Relaxed structures from a DFT study of SiCl4 adsorbed on bare wurtzite ZnO(10-10)

They can include metastable forms and reference structures, such as a clean host or a free molecule. Learned potentials proposed many of the starting structures, and made any amorphous part.

A slab (Cl4O64SiZn64), relaxed in r2SCAN+rVV10 with the first 64 atoms held:
133
Lattice="12.9027 0 0 0 10.3924 0 0 0 30" pbc="T T F"
O 1.611 1.972 5
O 4.837 1.972 5
O 8.062 1.972 5
O 11.288 1.972 5
O 1.611 7.168 5
O 4.837 7.168 5
O 8.062 7.168 5
O 11.288 7.168 5
Zn 1.607 0.163 5.344
Zn 4.833 0.163 5.344
Zn 8.059 0.163 5.344
Zn 11.284 0.163 5.344
Zn 1.607 5.359 5.344
Zn 4.833 5.359 5.344
Zn 8.059 5.359 5.344
Zn 11.284 5.359 5.344
Zn 3.224 2.578 5.815
Zn 6.45 2.578 5.815
Zn 9.675 2.578 5.815
Zn 12.901 2.578 5.815
Zn 3.224 7.774 5.815
Zn 6.45 7.774 5.815
Zn 9.675 7.774 5.815
Zn 12.901 7.774 5.815
O 3.22 4.541 5.964
O 6.446 4.541 5.964
O 9.671 4.541 5.964
O 12.897 4.541 5.964
O 3.22 9.737 5.964
O 6.446 9.737 5.964
O 9.671 9.737 5.964
O 12.897 9.737 5.964
O 0.003 1.941 7.765
O 3.228 1.941 7.765
O 6.454 1.941 7.765
O 9.68 1.941 7.765
O 0.003 7.137 7.765
O 3.228 7.137 7.765
O 6.454 7.137 7.765
O 9.68 7.137 7.765
Zn -0.001 5.179 7.878
Zn 3.225 5.179 7.878
Zn 6.45 5.179 7.878
Zn 9.676 5.179 7.878
Zn -0.001 10.376 7.878
Zn 3.225 10.376 7.878
Zn 6.45 10.376 7.878
Zn 9.676 10.376 7.878
Zn 1.616 2.556 8.675
Zn 4.841 2.556 8.675
Zn 8.067 2.556 8.675
Zn 11.293 2.556 8.675
Zn 1.616 7.752 8.675
Zn 4.841 7.752 8.675
Zn 8.067 7.752 8.675
Zn 11.293 7.752 8.675
O 1.612 4.53 8.758
O 4.838 4.53 8.758
O 8.064 4.53 8.758
O 11.289 4.53 8.758
O 1.612 9.726 8.758
O 4.838 9.726 8.758
O 8.064 9.726 8.758
O 11.289 9.726 8.758
O 1.616 1.932 10.558
O 4.842 1.932 10.558
O 8.063 1.932 10.558
O 11.29 1.932 10.558
Zn 1.611 5.158 10.64
Zn 4.84 5.158 10.64
Zn 8.065 5.158 10.64
Zn 11.292 5.158 10.64
O 1.61 7.129 10.559
O 4.835 7.132 10.562
O 8.07 7.131 10.562
O 11.295 7.129 10.559
Zn 1.615 10.349 10.639
Zn 4.841 10.349 10.641
Zn 8.063 10.349 10.64
Zn 11.288 10.349 10.64
Zn 0.001 2.581 11.434
Zn 3.229 2.581 11.435
Zn 6.453 2.583 11.439
Zn 9.677 2.581 11.435
Zn 3.216 7.777 11.449
Zn 6.452 7.778 11.435
Zn 9.689 7.777 11.448
Zn 0.001 7.776 11.46
O 0.001 9.736 11.54
O 3.229 9.735 11.549
O 9.675 9.736 11.549
O 0.001 4.539 11.555
O 3.227 4.539 11.55
O 6.452 4.542 11.556
O 9.678 4.539 11.551
O 6.452 9.736 11.556
O 0.001 1.935 13.344
O 3.232 1.942 13.348
O 9.674 1.943 13.348
O 6.453 1.949 13.355
O 0 7.149 13.361
O 3.221 7.144 13.359
O 6.452 7.143 13.351
O 9.682 7.144 13.358
Zn 0.001 5.186 13.498
Zn 3.225 5.18 13.49
Zn 6.453 5.18 13.503
Zn 9.68 5.18 13.492
Zn 0.001 10.357 13.48
Zn 3.224 10.366 13.493
Zn 6.452 10.377 13.503
Zn 9.681 10.367 13.493
Zn 1.613 2.756 13.951
Zn 4.838 2.77 13.966
Zn 8.067 2.77 13.966
Zn 11.292 2.757 13.952
Zn 4.837 7.964 13.96
Zn 8.067 7.965 13.959
Zn 1.612 7.936 14.061
Zn 11.291 7.936 14.06
O 1.614 4.562 14.314
O 4.836 4.578 14.325
O 8.069 4.578 14.325
O 11.291 4.563 14.316
O 1.613 9.773 14.311
O 4.839 9.771 14.322
O 8.066 9.771 14.322
O 11.292 9.773 14.31
Cl 1.621 6.914 16.559
Cl 11.235 6.952 16.568
Cl 0.011 9.731 17.306
Si 12.892 7.74 17.471
Cl 12.889 7.157 19.399

A slab (Cl4O64SiZn64), relaxed in r2SCAN+rVV10 with the first 64 atoms held:
133
Lattice="12.9027 0 0 0 10.3924 0 0 0 30" pbc="T T F"
O 1.611 1.972 5
O 4.837 1.972 5
O 8.062 1.972 5
O 11.288 1.972 5
O 1.611 7.168 5
O 4.837 7.168 5
O 8.062 7.168 5
O 11.288 7.168 5
Zn 1.607 0.163 5.344
Zn 4.833 0.163 5.344
Zn 8.059 0.163 5.344
Zn 11.284 0.163 5.344
Zn 1.607 5.359 5.344
Zn 4.833 5.359 5.344
Zn 8.059 5.359 5.344
Zn 11.284 5.359 5.344
Zn 3.224 2.578 5.815
Zn 6.45 2.578 5.815
Zn 9.675 2.578 5.815
Zn 12.901 2.578 5.815
Zn 3.224 7.774 5.815
Zn 6.45 7.774 5.815
Zn 9.675 7.774 5.815
Zn 12.901 7.774 5.815
O 3.22 4.541 5.964
O 6.446 4.541 5.964
O 9.671 4.541 5.964
O 12.897 4.541 5.964
O 3.22 9.737 5.964
O 6.446 9.737 5.964
O 9.671 9.737 5.964
O 12.897 9.737 5.964
O 0.003 1.941 7.765
O 3.228 1.941 7.765
O 6.454 1.941 7.765
O 9.68 1.941 7.765
O 0.003 7.137 7.765
O 3.228 7.137 7.765
O 6.454 7.137 7.765
O 9.68 7.137 7.765
Zn -0.001 5.179 7.878
Zn 3.225 5.179 7.878
Zn 6.45 5.179 7.878
Zn 9.676 5.179 7.878
Zn -0.001 10.376 7.878
Zn 3.225 10.376 7.878
Zn 6.45 10.376 7.878
Zn 9.676 10.376 7.878
Zn 1.616 2.556 8.675
Zn 4.841 2.556 8.675
Zn 8.067 2.556 8.675
Zn 11.293 2.556 8.675
Zn 1.616 7.752 8.675
Zn 4.841 7.752 8.675
Zn 8.067 7.752 8.675
Zn 11.293 7.752 8.675
O 1.612 4.53 8.758
O 4.838 4.53 8.758
O 8.064 4.53 8.758
O 11.289 4.53 8.758
O 1.612 9.726 8.758
O 4.838 9.726 8.758
O 8.064 9.726 8.758
O 11.289 9.726 8.758
O 1.614 1.929 10.556
O 4.835 1.934 10.56
O 8.066 1.933 10.56
O 11.296 1.934 10.56
Zn 1.613 5.153 10.64
Zn 4.841 5.153 10.64
Zn 8.065 5.155 10.64
Zn 11.289 5.153 10.64
O 1.614 7.128 10.559
O 4.841 7.128 10.559
O 8.066 7.13 10.56
O 11.29 7.128 10.559
Zn 1.613 10.35 10.641
Zn 4.837 10.354 10.641
Zn 8.065 10.351 10.642
Zn 11.292 10.354 10.641
Zn 0.01 2.583 11.448
Zn 3.218 2.583 11.448
Zn 6.449 2.579 11.439
Zn 9.682 2.579 11.439
Zn 0.001 7.772 11.44
Zn 3.227 7.772 11.44
Zn 6.453 7.781 11.438
Zn 9.678 7.781 11.438
O -0.001 4.542 11.548
O 3.228 4.542 11.548
O 6.454 4.538 11.551
O 9.676 4.538 11.551
O 0.001 9.73 11.552
O 3.226 9.73 11.552
O 6.451 9.739 11.554
O 9.679 9.739 11.554
O 3.23 1.945 13.346
O 12.901 1.945 13.346
O 6.45 1.947 13.355
O 9.681 1.947 13.355
O 0.006 7.132 13.355
O 3.223 7.132 13.355
O 6.454 7.144 13.351
O 9.676 7.144 13.351
Zn 0.011 5.161 13.494
Zn 3.216 5.161 13.494
Zn 6.456 5.179 13.494
Zn 9.674 5.179 13.493
Zn 3.232 10.377 13.491
Zn 6.448 10.376 13.503
Zn 9.682 10.376 13.503
Zn 12.899 10.377 13.491
Zn 4.834 2.769 13.969
Zn 8.065 2.765 13.967
Zn 11.296 2.769 13.968
Zn 1.614 7.964 13.965
Zn 4.836 7.954 13.966
Zn 8.065 7.968 13.967
Zn 11.295 7.954 13.965
Zn 1.614 2.698 14.088
O 1.614 4.546 14.313
O 4.842 4.58 14.316
O 8.065 4.573 14.321
O 11.288 4.58 14.315
O 1.614 9.773 14.317
O 4.837 9.762 14.322
O 8.065 9.775 14.32
O 11.294 9.762 14.322
Cl 1.614 1.664 16.449
Cl 3.28 4.426 17.213
Cl 12.838 4.42 17.205
Si 1.609 3.381 17.603
Cl 1.605 2.763 19.528

A slab (Cl4O64SiZn64), relaxed in r2SCAN+rVV10 with the first 64 atoms held:
133
Lattice="12.9027 0 0 0 10.3924 0 0 0 30" pbc="T T F"
O 1.611 1.972 5
O 4.837 1.972 5
O 8.062 1.972 5
O 11.288 1.972 5
O 1.611 7.168 5
O 4.837 7.168 5
O 8.062 7.168 5
O 11.288 7.168 5
Zn 1.607 0.163 5.344
Zn 4.833 0.163 5.344
Zn 8.059 0.163 5.344
Zn 11.284 0.163 5.344
Zn 1.607 5.359 5.344
Zn 4.833 5.359 5.344
Zn 8.059 5.359 5.344
Zn 11.284 5.359 5.344
Zn 3.224 2.578 5.815
Zn 6.45 2.578 5.815
Zn 9.675 2.578 5.815
Zn 12.901 2.578 5.815
Zn 3.224 7.774 5.815
Zn 6.45 7.774 5.815
Zn 9.675 7.774 5.815
Zn 12.901 7.774 5.815
O 3.22 4.541 5.964
O 6.446 4.541 5.964
O 9.671 4.541 5.964
O 12.897 4.541 5.964
O 3.22 9.737 5.964
O 6.446 9.737 5.964
O 9.671 9.737 5.964
O 12.897 9.737 5.964
O 0.003 1.941 7.765
O 3.228 1.941 7.765
O 6.454 1.941 7.765
O 9.68 1.941 7.765
O 0.003 7.137 7.765
O 3.228 7.137 7.765
O 6.454 7.137 7.765
O 9.68 7.137 7.765
Zn -0.001 5.179 7.878
Zn 3.225 5.179 7.878
Zn 6.45 5.179 7.878
Zn 9.676 5.179 7.878
Zn -0.001 10.376 7.878
Zn 3.225 10.376 7.878
Zn 6.45 10.376 7.878
Zn 9.676 10.376 7.878
Zn 1.616 2.556 8.675
Zn 4.841 2.556 8.675
Zn 8.067 2.556 8.675
Zn 11.293 2.556 8.675
Zn 1.616 7.752 8.675
Zn 4.841 7.752 8.675
Zn 8.067 7.752 8.675
Zn 11.293 7.752 8.675
O 1.612 4.53 8.758
O 4.838 4.53 8.758
O 8.064 4.53 8.758
O 11.289 4.53 8.758
O 1.612 9.726 8.758
O 4.838 9.726 8.758
O 8.064 9.726 8.758
O 11.289 9.726 8.758
O 1.61 1.934 10.56
O 4.84 1.933 10.56
O 8.07 1.934 10.56
O 11.291 1.929 10.556
Zn 1.615 5.153 10.64
Zn 4.839 5.154 10.64
Zn 8.063 5.153 10.64
Zn 11.29 5.152 10.64
O 1.616 7.128 10.559
O 4.84 7.129 10.559
O 8.064 7.128 10.559
O 11.291 7.127 10.558
Zn 11.29 10.349 10.641
Zn 1.611 10.353 10.641
Zn 4.839 10.351 10.642
Zn 8.067 10.353 10.64
Zn 3.224 2.579 11.439
Zn 6.456 2.579 11.439
Zn 9.688 2.583 11.448
Zn 12.895 2.583 11.448
Zn 0.002 7.771 11.44
Zn 3.227 7.781 11.438
Zn 6.453 7.781 11.438
Zn 9.678 7.771 11.44
O 0.002 4.541 11.548
O 9.676 4.541 11.548
O 3.228 4.537 11.551
O 6.45 4.537 11.551
O 0 9.729 11.552
O 3.225 9.738 11.554
O 6.453 9.738 11.554
O 9.678 9.729 11.552
O 0.004 1.945 13.347
O 9.676 1.945 13.347
O 3.225 1.947 13.355
O 6.455 1.947 13.355
O 3.229 7.143 13.351
O 6.451 7.143 13.351
O 9.682 7.131 13.354
O 12.9 7.131 13.354
Zn 3.23 5.179 13.493
Zn 6.449 5.179 13.494
Zn 9.688 5.16 13.495
Zn 12.893 5.16 13.495
Zn 0.006 10.377 13.491
Zn 3.223 10.375 13.503
Zn 6.456 10.375 13.503
Zn 9.673 10.376 13.491
Zn 1.609 2.768 13.968
Zn 4.84 2.765 13.967
Zn 8.071 2.768 13.968
Zn 1.61 7.954 13.964
Zn 4.84 7.967 13.967
Zn 8.069 7.953 13.965
Zn 11.291 7.962 13.963
Zn 11.291 2.696 14.093
O 11.291 4.544 14.313
O 1.617 4.579 14.315
O 4.84 4.573 14.321
O 8.062 4.579 14.316
O 1.611 9.761 14.321
O 4.84 9.774 14.32
O 8.068 9.761 14.321
O 11.291 9.771 14.316
Cl 11.283 1.656 16.456
Cl 0.066 4.402 17.207
Cl 9.622 4.422 17.215
Si 11.29 3.373 17.609
Cl 11.29 2.763 19.536

A slab (Cl4O64SiZn64), relaxed in r2SCAN+rVV10 with the first 64 atoms held:
133
Lattice="12.9027 0 0 0 10.3924 0 0 0 30" pbc="T T F"
O 1.611 1.972 5
O 4.837 1.972 5
O 8.062 1.972 5
O 11.288 1.972 5
O 1.611 7.168 5
O 4.837 7.168 5
O 8.062 7.168 5
O 11.288 7.168 5
Zn 1.607 0.163 5.344
Zn 4.833 0.163 5.344
Zn 8.059 0.163 5.344
Zn 11.284 0.163 5.344
Zn 1.607 5.359 5.344
Zn 4.833 5.359 5.344
Zn 8.059 5.359 5.344
Zn 11.284 5.359 5.344
Zn 3.224 2.578 5.815
Zn 6.45 2.578 5.815
Zn 9.675 2.578 5.815
Zn 12.901 2.578 5.815
Zn 3.224 7.774 5.815
Zn 6.45 7.774 5.815
Zn 9.675 7.774 5.815
Zn 12.901 7.774 5.815
O 3.22 4.541 5.964
O 6.446 4.541 5.964
O 9.671 4.541 5.964
O 12.897 4.541 5.964
O 3.22 9.737 5.964
O 6.446 9.737 5.964
O 9.671 9.737 5.964
O 12.897 9.737 5.964
O 0.003 1.941 7.765
O 3.228 1.941 7.765
O 6.454 1.941 7.765
O 9.68 1.941 7.765
O 0.003 7.137 7.765
O 3.228 7.137 7.765
O 6.454 7.137 7.765
O 9.68 7.137 7.765
Zn -0.001 5.179 7.878
Zn 3.225 5.179 7.878
Zn 6.45 5.179 7.878
Zn 9.676 5.179 7.878
Zn -0.001 10.376 7.878
Zn 3.225 10.376 7.878
Zn 6.45 10.376 7.878
Zn 9.676 10.376 7.878
Zn 1.616 2.556 8.675
Zn 4.841 2.556 8.675
Zn 8.067 2.556 8.675
Zn 11.293 2.556 8.675
Zn 1.616 7.752 8.675
Zn 4.841 7.752 8.675
Zn 8.067 7.752 8.675
Zn 11.293 7.752 8.675
O 1.612 4.53 8.758
O 4.838 4.53 8.758
O 8.064 4.53 8.758
O 11.289 4.53 8.758
O 1.612 9.726 8.758
O 4.838 9.726 8.758
O 8.064 9.726 8.758
O 11.289 9.726 8.758
O 11.286 1.944 10.548
O 1.625 7.126 10.542
Zn 4.869 0.005 10.613
O 8.081 1.946 10.594
O 1.626 1.954 10.55
O 4.804 1.978 10.602
Zn 4.835 5.14 10.643
Zn 8.064 5.145 10.648
Zn 11.276 5.14 10.642
Zn 1.63 5.166 10.61
O 4.844 7.117 10.555
O 8.068 7.127 10.562
O 11.291 7.115 10.566
Zn 1.598 10.383 10.618
Zn 8.073 10.361 10.647
Zn 11.264 10.37 10.62
Zn 0.005 2.613 11.439
Zn 3.227 7.806 11.402
Zn 6.454 7.78 11.439
Zn 6.454 2.579 11.47
Zn 9.719 2.553 11.539
O 9.673 4.517 11.544
Zn 0.016 7.73 11.45
Zn 9.683 7.774 11.452
O 12.892 9.681 11.453
O 3.238 9.765 11.484
Zn 3.169 2.568 11.558
O 3.204 4.541 11.587
O 6.442 4.54 11.559
O 0.032 4.584 11.553
O 6.449 9.745 11.554
O 9.678 9.736 11.569
O 12.886 1.887 13.207
O 3.184 7.215 13.296
Zn 12.746 10.318 13.314
O 6.417 1.961 13.402
Zn 12.866 5.185 13.431
Zn 3.253 5.251 13.419
O 6.459 7.126 13.351
O 9.672 7.079 13.351
O 0.087 7.173 13.393
Zn 3.34 10.362 13.366
O 3.155 1.97 13.489
O 9.765 1.954 13.466
Zn 9.681 5.093 13.501
Zn 6.458 5.156 13.507
Zn 6.454 10.377 13.51
Zn 9.688 10.379 13.534
Zn 8.095 2.703 14.003
Zn 4.796 2.785 14.037
Zn 11.292 7.848 13.99
Zn 4.841 7.915 13.97
Zn 8.083 7.943 13.963
Zn 1.637 8.098 14.124
O 1.6 9.993 14.183
Zn 11.456 2.646 14.309
O 8.053 4.527 14.319
O 11.32 4.527 14.256
O 4.799 4.617 14.316
O 4.843 9.732 14.32
O 11.281 9.665 14.308
O 8.062 9.753 14.312
Zn 1.487 1.712 14.466
O 1.62 4.876 14.571
Si 1.659 5.255 16.12
Cl 0.042 2.06 16.171
Cl 2.479 7.194 16.335
Cl 12.753 5.472 16.985
Cl 2.874 4.049 17.197
